Relaxed point defects in Mg5Al2Te8 (I-4m2)

Each is one defect in a periodic cell, named by the atoms that it adds and removes. Nearby atoms may have rearranged, and its site needn't be the most stable one. Unless it was free, the lattice is the bulk crystal's, which may come from another functional.

Te in place of one Mg atom (Al8Mg19Te33, charge +2), relaxed in r2SCAN+rVV10:
60
Lattice="8.9379 8.9379 0 -8.9379 8.9379 0 0 8.9379 12.2986" pbc="T T T"
Mg -4.465 4.487 0.004
Al -4.472 8.949 0.11
Al 4.486 8.945 0.056
Te 2.049 9.055 1.216
Te 2.12 4.25 1.343
Te -6.792 8.947 1.292
Te 6.734 8.926 1.327
Te -2.144 8.961 1.274
Te -2.135 4.466 1.521
Te -2.126 13.377 1.522
Te 2.16 13.425 1.532
Mg -2.438 6.847 2.97
Mg -2.283 15.72 3.035
Te 2.336 6.783 3.105
Mg -6.564 10.961 3.144
Mg -2.367 11.032 3.071
Mg 2.318 11.133 3.122
Mg 6.596 11.054 3.073
Mg 2.374 15.781 3.067
Te -0.026 11.291 4.628
Te 0.017 15.566 4.618
Te 0.007 20.209 4.628
Te -0.155 6.622 4.767
Te 4.469 11.234 4.819
Te 4.496 15.562 4.833
Te -4.45 11.255 4.851
Te -4.363 15.534 4.983
Al -4.456 8.936 6.025
Al 4.475 9.017 6.127
Mg 0.027 17.879 6.144
Mg 0.021 9.05 6.218
Al 0.008 13.438 6.262
Al 0.033 22.235 6.369
Te 2.321 13.406 7.435
Te -2.328 13.46 7.425
Te -6.581 13.41 7.478
Te 6.643 13.386 7.497
Te -2.328 8.925 7.674
Te 2.335 8.926 7.714
Te -2.296 17.887 7.674
Te 2.346 17.869 7.662
Mg -2.155 11.304 9.165
Mg 2.122 11.319 9.217
Mg -2.141 15.544 9.23
Mg 2.099 15.512 9.188
Mg 6.822 15.527 9.243
Mg 2.154 20.208 9.206
Mg -6.826 15.504 9.265
Mg -2.081 20.198 9.275
Te -4.472 15.741 10.786
Te 4.436 15.741 10.766
Te -4.461 20.009 10.751
Te 4.473 20.036 10.782
Te -0.033 11.102 10.933
Te -0.008 15.74 10.959
Te 0.081 20.011 11.021
Te -0.009 24.641 11
Al -0.108 13.417 12.072
Mg -4.384 22.342 12.235
Al 0.032 22.343 12.194

Te in place of one Mg atom (Al8Mg19Te33, charge +1, atomic moments summing to 0.6 μB), relaxed in r2SCAN+rVV10:
60
Lattice="8.9379 8.9379 0 -8.9379 8.9379 0 0 8.9379 12.2986" pbc="T T T"
Mg 4.434 4.458 0.008
Al 4.496 8.994 0.027
Al -4.487 8.944 0.126
Te 2.113 9.128 1.22
Te -6.809 8.919 1.299
Te -2.17 8.937 1.309
Te 6.735 8.936 1.323
Te 2.009 4.213 1.366
Te -2.19 4.45 1.505
Te -2.174 13.392 1.533
Te 2.14 13.425 1.536
Te 2.842 6.849 2.828
Mg -2.344 6.806 3.037
Mg -6.623 10.962 3.131
Mg -2.376 11.035 3.076
Mg 6.589 11.056 3.076
Mg -2.293 15.744 3.066
Mg 2.395 15.774 3.071
Mg 2.326 11.157 3.167
Te -0.008 6.561 4.639
Te -0.035 11.265 4.646
Te 0.04 15.557 4.62
Te -0.028 20.193 4.653
Te -4.486 11.227 4.835
Te 4.486 11.279 4.849
Te 4.502 15.542 4.828
Te -4.272 15.632 5.072
Al -4.462 8.911 6.019
Mg 0.029 8.915 6.13
Al 4.5 9.073 6.187
Mg 0.009 17.867 6.159
Al 0.008 13.427 6.263
Al -0.013 22.319 6.308
Te -2.327 13.457 7.421
Te -6.624 13.421 7.461
Te 2.311 13.415 7.46
Te 6.626 13.38 7.527
Te -2.316 8.895 7.637
Te 2.313 8.957 7.711
Te -2.277 17.917 7.744
Te 2.339 17.863 7.667
Mg -2.146 11.278 9.104
Mg 2.113 11.32 9.238
Mg -6.841 15.518 9.241
Mg -2.152 15.534 9.24
Mg 2.085 15.521 9.215
Mg 2.124 20.225 9.188
Mg 6.787 15.523 9.251
Mg -2.075 20.231 9.322
Te 4.482 20.055 10.713
Te -4.495 15.744 10.78
Te 4.42 15.737 10.801
Te -4.467 20.013 10.779
Te -0.071 11.067 10.896
Te -0.028 15.704 10.982
Te 0.079 20.015 11.047
Te -0.025 24.634 10.992
Al -0.135 13.36 12.083
Al -0.001 22.348 12.212
Mg 4.438 22.352 12.278

Mg in place of one Te atom (Al8Mg21Te31, charge +2), relaxed in r2SCAN+rVV10:
60
Lattice="8.9379 8.9379 0 -8.9379 8.9379 0 0 8.9379 12.2986" pbc="T T T"
Al 4.586 8.94 0.082
Mg -8.275 8.942 0.27
Al -4.882 8.946 0.299
Te -2.44 8.943 1.283
Te 2.33 8.937 1.354
Te 2.183 4.415 1.54
Te -2.115 4.457 1.537
Te 6.891 8.939 1.455
Te -2.117 13.428 1.536
Te 2.184 13.465 1.538
Mg -6.57 11.005 3.048
Mg -2.309 6.841 3.056
Mg 2.411 6.799 3.115
Mg -2.311 11.044 3.059
Mg 2.412 11.079 3.112
Mg 2.361 15.774 3.09
Mg 6.637 11.128 3.177
Mg -2.309 15.693 3.177
Te 0.032 6.594 4.616
Te 0.032 11.289 4.616
Te 0.066 20.169 4.641
Te 0.051 15.587 4.655
Te -4.474 11.218 4.771
Te 4.477 15.608 4.784
Te 4.509 11.268 4.883
Te -4.433 15.554 4.887
Al -4.477 8.948 6.037
Al 4.519 8.943 6.041
Mg 0.044 8.941 6.101
Mg 0.02 17.884 6.228
Al 0.052 13.407 6.294
Al 0.063 22.346 6.286
Te -6.559 13.346 7.457
Te -2.258 13.42 7.505
Te 6.692 13.393 7.498
Te 2.373 13.472 7.455
Te -2.294 8.943 7.618
Te 2.35 8.942 7.647
Te -2.315 17.879 7.725
Te 2.363 17.879 7.716
Mg 2.258 11.315 9.124
Mg -6.68 15.505 9.124
Mg -2.137 11.249 9.176
Mg 6.802 15.567 9.168
Mg 2.133 15.538 9.271
Mg -2.139 15.551 9.307
Mg -2.134 20.206 9.305
Mg 2.133 20.219 9.272
Te 4.534 15.733 10.796
Te 4.531 20.024 10.797
Te 0.091 11.165 10.9
Te -4.532 15.785 10.86
Te -4.529 19.976 10.855
Te 0.089 24.593 10.9
Te 0.015 15.724 11.045
Te 0.016 20.034 11.046
Mg -4.431 13.427 12.293
Al 0.036 13.448 12.257
Mg -4.434 22.332 12.292
Al 0.032 22.31 12.257

Mg in place of one Te atom (Al8Mg21Te31, charge +4), relaxed in r2SCAN+rVV10:
60
Lattice="8.9379 8.9379 0 -8.9379 8.9379 0 0 8.9379 12.2986" pbc="T T T"
Al 4.37 8.937 0.201
Te 6.747 8.938 1.218
Te 2.07 8.936 1.346
Te 2.151 4.638 1.438
Te 2.151 13.237 1.435
Te -2.239 4.363 1.477
Te -2.238 13.51 1.478
Te -6.623 8.94 1.592
Te -2.439 8.94 1.656
Mg 2.407 6.869 3.127
Mg 2.408 11.007 3.125
Mg 6.512 10.992 3.053
Mg -6.655 11.391 3.104
Mg 2.284 15.427 3.094
Mg -2.422 15.821 3.054
Mg -2.371 6.503 3.214
Mg -2.375 11.377 3.22
Al -4.55 8.938 3.43
Te 0.02 6.547 4.605
Te 0.02 11.334 4.602
Te -0.043 15.501 4.612
Te -0.048 20.256 4.614
Te -4.563 11.106 4.872
Te 4.488 11.267 4.885
Te -4.448 15.553 4.885
Te 4.376 15.704 4.862
Mg -0.442 17.878 5.843
Mg 0.066 8.941 5.966
Al 4.458 8.941 6.036
Al -0.052 13.394 6.31
Al -0.055 22.361 6.313
Te -6.634 13.323 7.446
Te 2.305 13.49 7.449
Te -2.364 13.329 7.483
Te 6.571 13.481 7.488
Te 2.3 8.939 7.6
Te -2.369 17.878 7.723
Te -1.897 8.936 7.871
Mg 4.549 17.873 8.66
Mg 2.096 11.257 9.126
Mg -6.843 15.556 9.124
Mg -2.16 15.484 9.172
Mg -2.155 20.265 9.177
Mg -1.89 11.327 9.306
Mg 7.047 15.484 9.308
Mg 1.823 14.915 9.681
Mg 1.825 20.835 9.679
Te 4.37 15.837 10.62
Te 4.371 19.912 10.616
Te -4.511 15.756 10.717
Te -4.509 20 10.716
Te 0.146 11.18 11.102
Te -0.229 15.838 11.123
Te -0.224 19.908 11.126
Te 0.144 24.571 11.102
Mg 4.443 13.356 12.219
Mg -4.493 13.457 12.216
Al -0.071 13.485 12.248
Al -0.071 22.262 12.246
Al -4.507 17.878 12.292

Mg in place of one Te atom (Al8Mg21Te31, charge -2), relaxed in r2SCAN+rVV10:
60
Lattice="8.9379 8.9379 0 -8.9379 8.9379 0 0 8.9379 12.2986" pbc="T T T"
Mg -4.501 13.294 0.006
Al 4.425 8.906 0.164
Mg -8.176 9.012 0.742
Al -4.754 9.154 1.092
Te 2.084 8.948 1.319
Te 6.761 8.914 1.43
Te -1.973 8.976 1.35
Te -2.149 4.454 1.522
Te -2.152 13.381 1.536
Te 2.157 13.428 1.516
Te 2.141 4.466 1.592
Mg 2.345 16.251 2.424
Mg -6.255 10.772 2.898
Mg -2.307 6.889 3.024
Mg 2.295 6.832 3.085
Mg -2.467 10.984 3.106
Mg 2.326 11.076 3.066
Mg 6.737 11.092 3.157
Mg -2.235 15.669 3.173
Te 4.286 15.901 4.49
Te 0.001 11.259 4.631
Te 0.174 15.518 4.554
Te 0.184 20.21 4.582
Te -0.029 6.587 4.677
Te 4.503 11.208 4.781
Te -4.471 15.568 4.806
Te -4.429 11.435 5.019
Al 4.517 8.923 6.026
Al -4.47 9.063 6.009
Mg 0.056 17.854 6.044
Mg 0.036 8.941 6.138
Al 0.12 13.416 6.24
Al -0.038 22.284 6.291
Te -6.67 13.404 7.5
Te -2.145 13.373 7.517
Te 2.438 13.402 7.458
Te 6.566 13.414 7.494
Te -2.268 17.865 7.63
Te -2.307 8.893 7.665
Te 2.367 8.922 7.665
Te 2.337 17.865 7.682
Mg -2.111 11.219 9.233
Mg 2.326 11.286 9.229
Mg -2.172 15.494 9.246
Mg 2.178 15.495 9.22
Mg 2.13 20.217 9.227
Mg -6.62 15.497 9.264
Mg 6.799 15.513 9.252
Mg -2.286 20.204 9.267
Te -4.395 15.699 10.802
Te 4.488 15.687 10.84
Te 4.492 19.954 10.788
Te 0.034 15.657 10.945
Te -4.496 19.862 10.946
Te -0.044 20.086 10.91
Te 0.111 11.103 10.984
Te 0.061 24.628 10.952
Mg -4.475 13.413 12.214
Al 0.02 22.311 12.239
Al 0.05 13.439 12.275

Mg in place of one Te atom (Al8Mg21Te31, charge -4), loosely relaxed in r2SCAN+rVV10:
60
Lattice="8.9379 8.9379 0 -8.9379 8.9379 0 0 8.9379 12.2986" pbc="T T T"
Mg -4.501 13.336 0.072
Al 4.412 8.891 0.191
Mg -8.125 8.697 0.531
Al -4.991 9.268 0.975
Te -1.944 4.474 1.276
Te -2.233 8.983 1.34
Te 6.772 8.868 1.418
Te 2.121 8.926 1.452
Te -2.091 13.377 1.521
Te 2.192 13.497 1.571
Te 2.223 4.455 1.679
Mg 2.142 16.384 2.664
Mg -2.316 6.759 2.888
Mg -6.247 10.862 2.967
Mg 6.773 11.199 2.97
Mg -2.427 11.013 3.111
Mg 2.331 11.143 3.08
Mg 2.34 6.749 3.154
Mg -2.233 15.651 3.165
Te 4.288 15.837 4.438
Te 0.158 20.176 4.556
Te -0.071 6.589 4.657
Te -0.002 11.226 4.669
Te 4.565 11.262 4.696
Te 0.096 15.468 4.671
Te -4.425 15.571 4.855
Te -4.37 11.427 5.038
Al -4.462 9.017 5.94
Al 4.547 8.982 5.966
Mg 0.049 17.857 6.07
Mg 0.035 8.903 6.164
Al 0.065 13.357 6.339
Al -0.076 22.264 6.254
Te -6.716 13.347 7.501
Te 2.396 13.392 7.51
Te -2.345 8.832 7.632
Te 2.411 8.959 7.613
Te 6.576 13.336 7.569
Te 2.38 17.816 7.629
Te -2.299 17.89 7.616
Te -2.126 13.313 7.751
Mg -6.647 15.51 9.185
Mg 2.095 20.131 9.219
Mg -2.126 11.046 9.341
Mg 2.201 11.294 9.304
Mg 1.979 15.462 9.299
Mg 6.694 15.495 9.262
Mg -2.195 15.588 9.311
Mg -2.232 20.139 9.356
Te -4.488 15.697 10.803
Te 4.392 15.696 10.844
Te -0.077 16.32 10.832
Te 4.431 19.945 10.835
Te 0.077 10.614 10.897
Te -4.525 19.938 10.935
Te 0.022 24.553 10.86
Te -0.004 19.962 10.998
Al 0.528 13.591 11.613
Al 0.103 22.268 12.203
Mg -4.412 13.429 12.283

Mg in place of one Te atom (Al8Mg21Te31, charge +1, atomic moments summing to 0.3 μB), relaxed in r2SCAN+rVV10:
60
Lattice="8.9379 8.9379 0 -8.9379 8.9379 0 0 8.9379 12.2986" pbc="T T T"
Mg -4.445 4.494 0.021
Mg -4.446 13.392 0.019
Al 4.538 8.941 0.127
Al -4.744 8.945 0.182
Mg -8.133 8.939 0.516
Te -2.32 8.94 1.257
Te 2.273 8.938 1.386
Te -2.109 4.448 1.542
Te 6.845 8.941 1.454
Te -2.11 13.436 1.542
Te 2.185 4.306 1.594
Te 2.183 13.575 1.593
Mg -6.684 10.676 2.941
Mg -2.345 6.848 3.044
Mg -2.347 11.035 3.042
Mg 2.247 16.134 2.954
Mg 2.39 6.752 3.105
Mg 2.388 11.127 3.103
Mg 6.635 11.115 3.189
Mg -2.306 15.708 3.189
Te 0.008 6.605 4.608
Te 0.004 11.277 4.606
Te -4.575 11.176 4.682
Te 0.043 15.564 4.669
Te 4.366 15.643 4.686
Te 0.05 20.194 4.662
Te 4.491 11.265 4.884
Te -4.447 15.557 4.887
Al -4.495 8.942 6.003
Al 4.516 8.943 6.048
Mg 0.039 8.941 6.105
Mg 0.007 17.881 6.198
Al 0.041 13.397 6.28
Al 0.046 22.358 6.277
Te -6.575 13.369 7.456
Te -2.255 13.365 7.517
Te 2.36 13.448 7.453
Te 6.687 13.45 7.512
Te -2.313 8.942 7.611
Te 2.345 8.94 7.658
Te -2.307 17.878 7.729
Te 2.353 17.878 7.707
Mg -2.111 11.218 9.232
Mg 2.262 11.311 9.154
Mg -6.675 15.508 9.155
Mg 6.827 15.599 9.226
Mg -2.088 15.509 9.267
Mg 2.157 15.528 9.253
Mg -2.086 20.247 9.267
Mg 2.156 20.227 9.256
Te -4.448 15.726 10.791
Te 4.524 15.741 10.821
Te -4.448 20.037 10.788
Te 4.523 20.019 10.824
Te 0.126 11.09 10.968
Te 0.047 15.666 11.033
Te 0.047 20.085 11.035
Te 0.124 24.664 10.967
Al 0.069 13.402 12.28
Al 0.067 22.352 12.279

Mg in place of one Te atom (Al8Mg21Te31, charge +3, atomic moments summing to 0.2 μB), relaxed in r2SCAN+rVV10:
60
Lattice="8.9379 8.9379 0 -8.9379 8.9379 0 0 8.9379 12.2986" pbc="T T T"
Al -4.497 8.938 0.009
Al 4.411 8.937 0.162
Te 2.114 8.936 1.344
Te 6.753 8.939 1.268
Te 2.138 13.267 1.45
Te -2.205 4.353 1.474
Te 2.137 4.612 1.45
Te -2.203 13.524 1.47
Te -6.609 8.937 1.619
Te -2.416 8.938 1.664
Mg 2.381 6.862 3.125
Mg 2.38 11.014 3.122
Mg 6.537 10.992 3.091
Mg -6.664 11.389 3.131
Mg 2.276 15.426 3.133
Mg -2.4 15.822 3.091
Mg -2.339 6.488 3.209
Mg -2.339 11.391 3.208
Al -4.524 8.94 3.43
Te 0.02 6.567 4.653
Te 0.022 11.314 4.652
Te -0.033 15.538 4.674
Te -0.034 20.217 4.674
Te -4.54 11.119 4.859
Te 4.471 11.264 4.883
Te -4.466 15.554 4.885
Te 4.399 15.702 4.861
Al 4.448 8.94 6.04
Mg -0.006 8.941 6.091
Mg -0.195 17.878 6.072
Al -0.036 13.404 6.334
Al -0.037 22.352 6.334
Te -6.629 13.299 7.48
Te -2.342 13.334 7.513
Te 2.308 13.514 7.484
Te 6.593 13.479 7.512
Te 2.3 8.939 7.646
Te -2.361 17.877 7.721
Te -2.163 8.935 7.77
Mg 4.081 17.874 8.199
Mg 2.108 11.294 9.169
Mg -6.83 15.519 9.165
Mg -2.173 15.494 9.199
Mg -2.168 20.258 9.2
Mg -1.958 11.243 9.281
Mg 6.977 15.567 9.283
Mg 1.908 15.324 9.471
Mg 1.909 20.428 9.47
Te 4.42 15.835 10.646
Te 4.423 19.912 10.642
Te -4.508 15.731 10.773
Te -4.504 20.017 10.769
Te 0.108 11.118 11.068
Te -0.192 15.801 11.099
Te -0.19 19.947 11.1
Te 0.11 24.633 11.064
Al -0.042 13.436 12.197
Mg 4.438 13.439 12.218
Al -0.039 22.313 12.194
Mg 4.44 22.306 12.218

Mg in place of one Te atom (Al8Mg21Te31, charge -1, atomic moments summing to 0.3 μB), loosely relaxed in r2SCAN+rVV10:
60
Lattice="8.9379 8.9379 0 -8.9379 8.9379 0 0 8.9379 12.2986" pbc="T T T"
Al 4.401 8.932 0.139
Mg 0.526 17.838 0.709
Al -4.627 9.07 0.841
Te 2.092 8.939 1.333
Te -1.929 8.974 1.35
Te -2.125 4.453 1.538
Te 6.673 8.923 1.497
Te -2.12 13.412 1.537
Te 2.169 4.398 1.571
Te 2.161 13.49 1.551
Mg 2.287 16.31 2.53
Mg -6.401 10.629 2.721
Mg -2.296 6.883 3.047
Mg 2.332 6.793 3.077
Mg -2.315 11.019 3.107
Mg 2.345 11.096 3.064
Mg 6.709 11.13 3.215
Mg -2.252 15.659 3.224
Te 4.288 15.79 4.511
Te 0.151 15.524 4.607
Te 0.182 20.202 4.593
Te 0.007 6.584 4.664
Te 0.04 11.279 4.672
Te 4.478 11.23 4.828
Te -4.513 11.308 4.769
Te -4.479 15.56 4.844
Al -4.499 9.01 5.944
Al 4.506 8.929 6.04
Mg 0.049 8.931 6.14
Mg 0.029 17.866 6.09
Al 0.084 13.432 6.294
Al 0.042 22.299 6.287
Te -6.59 13.413 7.509
Te -2.224 13.363 7.517
Te 2.403 13.404 7.5
Te 6.634 13.417 7.46
Te -2.334 8.915 7.604
Te 2.366 8.924 7.689
Te -2.287 17.859 7.666
Te 2.348 17.875 7.669
Mg -2.117 11.206 9.224
Mg 2.158 15.522 9.226
Mg 6.79 15.544 9.196
Mg -2.202 20.228 9.249
Mg 2.153 20.222 9.223
Mg 2.318 11.274 9.253
Mg -6.607 15.518 9.279
Mg -2.202 15.496 9.281
Te 4.495 15.732 10.816
Te 4.497 19.997 10.807
Te -4.417 15.797 10.915
Te -4.43 19.937 10.912
Te 0.003 20.102 10.938
Te 0.048 24.643 10.934
Te 0.095 11.061 10.988
Te 0.018 15.629 10.961
Al 0.047 22.336 12.247
Mg -4.465 13.439 12.273
Al 0.054 13.398 12.27
Mg -4.462 22.3 12.295

Mg in place of one Te atom (Al8Mg21Te31, charge -3, atomic moments summing to 0.3 μB), loosely relaxed in r2SCAN+rVV10:
60
Lattice="8.9379 8.9379 0 -8.9379 8.9379 0 0 8.9379 12.2986" pbc="T T T"
Al 4.423 8.974 0.147
Mg 4.473 13.439 0.137
Mg 0.486 17.829 0.665
Al -4.612 8.992 0.839
Te -1.932 8.923 1.411
Te 2.125 8.931 1.376
Te -2.159 4.451 1.543
Te 6.656 8.936 1.55
Te -2.243 13.389 1.452
Te 2.072 13.478 1.588
Te 2.177 4.352 1.652
Mg 2.185 16.324 2.538
Mg -6.377 10.601 2.685
Mg -2.367 6.748 3.02
Mg 2.299 6.736 3.081
Mg -2.382 11.022 3.073
Mg 2.31 11.096 3.104
Mg 6.644 11.242 3.187
Mg -2.346 15.616 3.179
Te 4.219 15.855 4.494
Te 0.043 15.526 4.587
Te 0.135 20.19 4.601
Te -0.038 6.595 4.69
Te -0.036 11.247 4.662
Te -4.548 11.346 4.768
Te 4.45 11.171 4.853
Te -4.527 15.533 4.868
Al -4.546 9.05 5.944
Al 4.452 8.891 6.085
Mg -0.001 17.859 6.096
Mg 0.05 8.928 6.195
Al 0.021 13.421 6.257
Al 0.002 22.289 6.274
Te 2.373 13.423 7.324
Te -6.654 13.416 7.548
Te 6.607 13.396 7.5
Te -2.375 8.928 7.604
Te -2.241 13.336 7.569
Te -2.31 17.807 7.675
Te 2.329 17.858 7.674
Te 2.358 9.018 7.759
Mg 2.157 15.414 9.232
Mg 6.761 15.564 9.201
Mg 2.149 20.197 9.24
Mg -2.1 11.18 9.297
Mg -2.17 15.463 9.348
Mg -6.637 15.569 9.276
Mg -2.181 20.169 9.252
Mg 2.376 11.54 9.392
Te 4.502 15.807 10.822
Te 4.475 20.047 10.84
Te -4.447 15.724 10.922
Te -4.347 19.79 10.931
Te 0.013 24.604 10.938
Te 0.094 10.946 10.96
Te 0.035 15.708 10.955
Te 0.003 20.057 10.958
Al 1.368 13.418 11.332
Mg 4.278 13.315 12.126
Al -0.018 22.3 12.262

Al in place of one Te atom (Al9Mg20Te31, charge +3), relaxed in r2SCAN+rVV10:
60
Lattice="8.9379 8.9379 0 -8.9379 8.9379 0 0 8.9379 12.2986" pbc="T T T"
Mg 4.466 4.514 0.017
Mg 4.473 13.368 0.023
Al 4.409 8.943 0.216
Te 6.764 8.941 1.322
Te 2.092 8.936 1.382
Te 2.11 4.588 1.483
Te -6.641 8.934 1.547
Te 2.105 13.284 1.48
Te -2.149 4.356 1.552
Te -2.405 8.942 1.61
Te -2.17 13.528 1.569
Mg -6.799 11.355 3.119
Mg 2.129 15.452 3.118
Mg -2.195 6.538 3.21
Mg 2.38 6.869 3.157
Al -4.54 8.927 3.247
Mg 2.37 11.006 3.157
Mg 6.564 10.967 3.161
Mg -2.224 11.344 3.229
Mg -2.381 15.86 3.167
Te 0.06 6.601 4.762
Te -4.572 11.064 4.801
Te 0.048 11.277 4.757
Te -0.041 15.602 4.781
Te 4.38 15.709 4.777
Te -0.034 20.151 4.781
Te 4.472 11.269 4.91
Te -4.466 15.55 4.921
Al 4.522 8.943 6.071
Mg -0.131 8.941 6.276
Mg 0.391 17.875 6.334
Al -0.025 13.424 6.377
Al -0.022 22.327 6.379
Al 3.761 17.834 6.646
Te -6.602 13.28 7.505
Te -2.349 13.331 7.513
Te 2.335 13.534 7.498
Te 6.59 13.477 7.516
Te -2.171 17.877 7.644
Te -2.554 8.927 7.683
Te 2.326 8.945 7.677
Mg 2.114 11.307 9.182
Mg -6.823 15.52 9.177
Mg -2.152 15.526 9.166
Mg -2.154 20.223 9.17
Mg -2.129 11.203 9.275
Mg 6.815 15.6 9.281
Mg 2.02 15.307 9.536
Mg 2 20.511 9.594
Te -4.484 15.698 10.776
Te 4.43 15.792 10.803
Te 4.426 19.968 10.801
Te -4.486 20.055 10.779
Te 0.043 11.096 11.001
Te 0.046 24.649 11.007
Te -0.165 15.773 11.08
Te -0.187 19.978 11.103
Al -0.048 13.407 12.177
Al -4.505 17.876 12.228
Al -0.068 22.346 12.197

Al in place of one Te atom (Al9Mg20Te31, charge +5), loosely relaxed in r2SCAN+rVV10:
60
Lattice="8.9379 8.9379 0 -8.9379 8.9379 0 0 8.9379 12.2986" pbc="T T T"
Al 0.101 4.494 0.051
Te 2.405 9.036 1.198
Te 7.118 8.958 1.293
Te -2.093 13.517 1.329
Te -2.109 4.472 1.516
Te 2.207 13.497 1.514
Te 2.231 4.291 1.65
Te -3.708 9.133 1.99
Mg -1.837 11.196 2.713
Mg 2.316 6.867 2.829
Mg 2.556 11.075 3.035
Mg -2.273 15.705 3.014
Mg 6.848 11.124 3.117
Mg -2.38 6.68 3.195
Mg 2.334 15.134 3.704
Te -4.219 10.662 4.37
Mg -6.279 12.794 4.514
Te 0.037 6.538 4.592
Te 0.161 11.252 4.565
Te -4.51 15.461 4.609
Te -0.119 15.581 4.734
Te 0.222 20.237 4.662
Te 4.67 11.112 4.786
Te 4.628 15.287 5.094
Mg 0.065 8.891 6.033
Al -4.387 17.753 5.981
Al 4.544 17.6 6.203
Mg 0.043 17.943 6.217
Al -0.143 13.373 6.276
Al -0.157 22.282 6.324
Te -6.663 13.275 7.402
Te -2.482 13.355 7.413
Te 2.197 13.44 7.378
Te 2.396 8.88 7.541
Te -2.199 8.917 7.647
Te 6.571 13.271 7.629
Te -2.308 17.777 7.682
Te 2.387 17.835 7.7
Mg 2.302 11.268 8.982
Mg -2.169 11.263 9.127
Mg -6.426 15.517 9.051
Mg 6.779 15.515 9.152
Mg -2.096 15.464 9.25
Mg 2.132 15.487 9.253
Mg -2.119 20.051 9.34
Mg 2.176 20.115 9.294
Te 0.194 24.604 10.695
Te 0.102 11.216 10.788
Te 4.539 15.753 10.758
Te -4.571 20.015 10.802
Te 4.566 20.096 10.774
Te 0.021 15.653 11.042
Te -4.426 15.919 10.966
Te 0.043 20.036 11.074
Al -8.343 17.903 12.169
Al -5.625 18.015 12.225
Al 0.109 22.372 12.168
Mg 4.407 13.43 12.257
Mg -4.423 13.485 12.288
Al 4.685 17.916 12.278

Al in place of one Te atom (Al9Mg20Te31, charge -3), loosely relaxed in r2SCAN+rVV10:
60
Lattice="8.9379 8.9379 0 -8.9379 8.9379 0 0 8.9379 12.2986" pbc="T T T"
Al 4.457 8.941 0.181
Al -5.099 8.941 0.894
Al -7.592 8.944 1.017
Te -2.306 8.943 1.342
Te 2.101 8.941 1.329
Te 6.853 8.941 1.279
Te -2.136 4.488 1.524
Te -2.136 13.393 1.524
Te 2.156 4.466 1.562
Te 2.156 13.413 1.557
Mg -6.434 10.647 2.84
Mg 2.501 16.168 2.834
Mg 2.337 6.812 3.059
Mg -2.366 6.877 3.092
Mg -2.365 11.006 3.095
Mg 2.34 11.07 3.059
Mg 6.747 11.063 3.068
Mg -2.192 15.757 3.066
Te 0.007 6.632 4.65
Te 0.01 11.252 4.649
Te 0.146 15.519 4.589
Te 0.147 20.238 4.592
Te 4.53 11.215 4.754
Te -4.408 15.609 4.75
Te -4.471 11.262 4.865
Te 4.466 15.559 4.863
Al -4.423 8.941 6
Al 4.533 8.942 6.019
Mg 0.067 17.878 6.043
Mg 0.038 8.941 6.174
Al 0.003 13.436 6.261
Al 0.002 22.323 6.262
Te -6.623 13.418 7.471
Te -2.311 13.424 7.457
Te 2.316 13.402 7.471
Te 6.627 13.395 7.457
Te -2.257 17.878 7.632
Te -2.293 8.939 7.704
Te 2.386 8.941 7.666
Te 2.355 17.877 7.665
Mg -2.134 11.328 9.227
Mg 2.136 15.526 9.22
Mg 6.806 15.49 9.23
Mg 2.134 20.231 9.217
Mg 2.25 11.312 9.27
Mg -6.687 15.508 9.27
Mg -2.206 15.513 9.256
Mg -2.207 20.243 9.257
Te -4.452 15.745 10.823
Te 4.475 15.753 10.803
Te -4.453 20.01 10.825
Te 4.472 20.002 10.799
Te 0.019 11.183 10.937
Te -0.003 15.732 10.946
Te -0.003 20.022 10.945
Te 0.021 24.572 10.938
Al 0.046 13.46 12.219
Al 0.044 22.294 12.217
Mg -4.487 13.446 12.259
Mg 4.449 13.369 12.262

Al in place of one Te atom (Al9Mg20Te31, charge +2, atomic moments summing to 0.3 μB), relaxed in r2SCAN+rVV10:
60
Lattice="8.9379 8.9379 0 -8.9379 8.9379 0 0 8.9379 12.2986" pbc="T T T"
Al 0.081 4.426 0.008
Mg -4.412 4.48 0.009
Mg -4.412 13.402 0.008
Al 0.078 13.459 0.01
Al 4.545 8.941 0.159
Al -7.615 8.941 0.378
Te -2.507 8.941 1.21
Te 2.256 8.937 1.38
Te 6.884 8.941 1.387
Te -2.1 4.423 1.545
Te -2.104 13.462 1.547
Te 2.219 4.365 1.584
Te 2.217 13.516 1.585
Mg -2.38 6.836 3.002
Mg -2.38 11.047 3
Mg 2.385 6.796 3.137
Mg -6.753 10.969 3.122
Mg 2.385 11.083 3.135
Mg 6.567 11.057 3.141
Mg -2.372 15.766 3.142
Mg 2.186 15.847 3.127
Te -0.028 6.611 4.577
Te -0.028 11.27 4.575
Te -4.545 11.178 4.727
Te -0.066 15.572 4.708
Te 4.394 15.637 4.732
Te -0.064 20.186 4.706
Te 4.489 11.273 4.906
Te -4.449 15.548 4.906
Al -4.51 8.94 6.045
Mg 0.018 8.942 6.082
Al 4.513 8.941 6.053
Al 0.001 13.363 6.277
Mg -0.004 17.88 6.252
Al 0.006 22.394 6.277
Te -6.606 13.358 7.421
Te 2.328 13.457 7.418
Te -2.307 8.942 7.619
Te 2.325 8.942 7.636
Te -2.26 13.305 7.564
Te 6.685 13.511 7.566
Te 2.342 17.879 7.737
Te -2.322 17.878 7.754
Mg 2.236 11.318 9.097
Mg -6.704 15.502 9.094
Mg -2.039 15.491 9.24
Mg -2.037 20.263 9.243
Mg -2.091 11.161 9.289
Mg 2.168 15.512 9.259
Mg 6.847 15.658 9.288
Mg 2.166 20.244 9.265
Te -4.449 15.663 10.693
Te -4.448 20.093 10.696
Te 4.524 15.749 10.831
Te 4.524 20.008 10.832
Te 0.212 10.994 11.047
Te 0.056 15.616 11.045
Te 0.211 24.762 11.044
Te 0.055 20.143 11.052
Al -4.757 17.877 12.171
